Relaxed structures: P63/mmc Ru(10-10) on I4/m Nb5Se4(110)

4 cells of Ru(10-10) on 2 of Nb5Se4(110), with [2-423] along [001]; the film is strained by +4.8% and −0.1% in the plane and −1.2% along its normal. The learned potential PET-MAD placed the film on the substrate, for up to three pairs of terminations. DFT then relaxed up to 6 Å on each side of the interface, with the rest of the substrate held and the rest of the film rigid, and the same atoms of each slab alone.

The interface (Nb20Ru40Se16), relaxed in r2SCAN+rVV10:
76
Lattice="-6.8886 0 0 1.7221 -7.0034 0 0 0 38.4" pbc="T T F"
Se -5.167 -1.493 7.523
Se -1.722 -1.493 7.523
Nb -5.166 -6.509 7.952
Nb -1.722 -6.509 7.952
Se -3.443 -4.557 8.218
Se 0.001 -4.557 8.218
Nb -3.443 -2.301 9.466
Nb 0.001 -2.301 9.466
Nb -5.166 -0.059 9.936
Nb -1.721 -0.059 9.936
Nb -5.166 -4.76 10.318
Nb -1.722 -4.76 10.318
Se -5.166 -2.411 11.511
Se -1.722 -2.411 11.511
Nb -3.444 -0.481 12.134
Nb 0 -0.481 12.134
Se -3.444 -5.437 12.262
Se 0 -5.437 12.262
Se -3.444 -1.567 14.503
Se 0 -1.567 14.503
Nb -3.444 -6.522 14.631
Nb 0 -6.522 14.631
Se -5.165 -4.575 15.215
Se -1.711 -4.607 15.317
Nb -5.183 -2.243 16.437
Nb -1.71 -2.214 16.405
Nb -5.138 -6.974 16.854
Nb -1.752 -6.973 16.863
Nb -3.535 -4.667 17.285
Nb 0.096 -4.69 17.305
Se -3.481 -2.239 18.481
Se -0.039 -2.398 18.552
Se -1.711 -5.375 19.083
Nb -1.566 -0.322 19.084
Se -5.156 -5.187 19.309
Nb -5.339 -0.415 19.377
Ru -0.252 -1.957 21.064
Ru -2.854 -5.434 21.241
Ru -5.021 -3.657 21.252
Ru -2.547 -0.224 21.282
Ru -5.249 -6.356 21.854
Ru -0.534 -4.524 21.95
Ru -2.667 -2.826 21.931
Ru -4.869 -1.079 21.929
Ru -3.989 -4.601 23.428
Ru -6.146 -2.776 23.436
Ru -1.372 -1.072 23.406
Ru -1.865 -6.276 23.477
Ru 0.534 -5.449 24.163
Ru -1.623 -3.651 24.173
Ru -3.739 -1.965 24.189
Ru -5.943 -0.165 24.185
Ru -2.911 -5.442 25.743
Ru -5.069 -3.683 25.743
Ru -0.327 -1.935 25.741
Ru -2.472 -0.186 25.736
Ru -5.279 -6.315 26.485
Ru -0.543 -4.564 26.485
Ru -2.696 -2.813 26.485
Ru -4.848 -1.062 26.485
Ru -1.834 -6.315 28.07
Ru -3.987 -4.564 28.07
Ru -6.139 -2.813 28.07
Ru -1.403 -1.062 28.07
Ru 0.536 -5.437 28.822
Ru -1.617 -3.686 28.822
Ru -3.77 -1.936 28.822
Ru -5.922 -0.185 28.822
Ru -2.91 -5.436 30.335
Ru -5.062 -3.685 30.335
Ru -0.327 -1.934 30.335
Ru -2.479 -0.183 30.335
Ru -5.277 -6.314 30.965
Ru -0.541 -4.563 30.965
Ru -2.694 -2.813 30.965
Ru -4.847 -1.062 30.965

The strained slab of P63/mmc Ru(10-10) alone (Ru40), relaxed in r2SCAN+rVV10:
40
Lattice="-6.8886 0 0 1.7221 -7.0034 0 0 0 23.04" pbc="T T F"
Ru -2.934 -5.452 6.672
Ru -5.087 -3.701 6.672
Ru -0.351 -1.951 6.672
Ru -2.503 -0.2 6.672
Ru -5.302 -6.327 7.297
Ru -0.566 -4.576 7.297
Ru -2.719 -2.825 7.297
Ru -4.872 -1.074 7.297
Ru -1.858 -6.327 8.822
Ru -4.011 -4.577 8.822
Ru -6.163 -2.826 8.822
Ru -1.427 -1.075 8.822
Ru 0.51 -5.452 9.567
Ru -1.643 -3.701 9.567
Ru -3.795 -1.95 9.567
Ru -5.948 -0.199 9.567
Ru -2.934 -5.451 11.149
Ru -5.087 -3.701 11.149
Ru -0.351 -1.95 11.149
Ru -2.504 -0.199 11.149
Ru -5.303 -6.327 11.88
Ru -0.567 -4.577 11.88
Ru -2.72 -2.826 11.88
Ru -4.872 -1.075 11.88
Ru -1.858 -6.327 13.464
Ru -4.011 -4.577 13.464
Ru -6.163 -2.826 13.464
Ru -1.427 -1.075 13.464
Ru 0.512 -5.45 14.217
Ru -1.641 -3.699 14.217
Ru -3.794 -1.948 14.217
Ru -5.946 -0.197 14.217
Ru -2.934 -5.448 15.729
Ru -5.086 -3.697 15.729
Ru -0.35 -1.946 15.729
Ru -2.503 -0.196 15.729
Ru -5.301 -6.327 16.359
Ru -0.565 -4.576 16.359
Ru -2.718 -2.825 16.359
Ru -4.871 -1.074 16.359
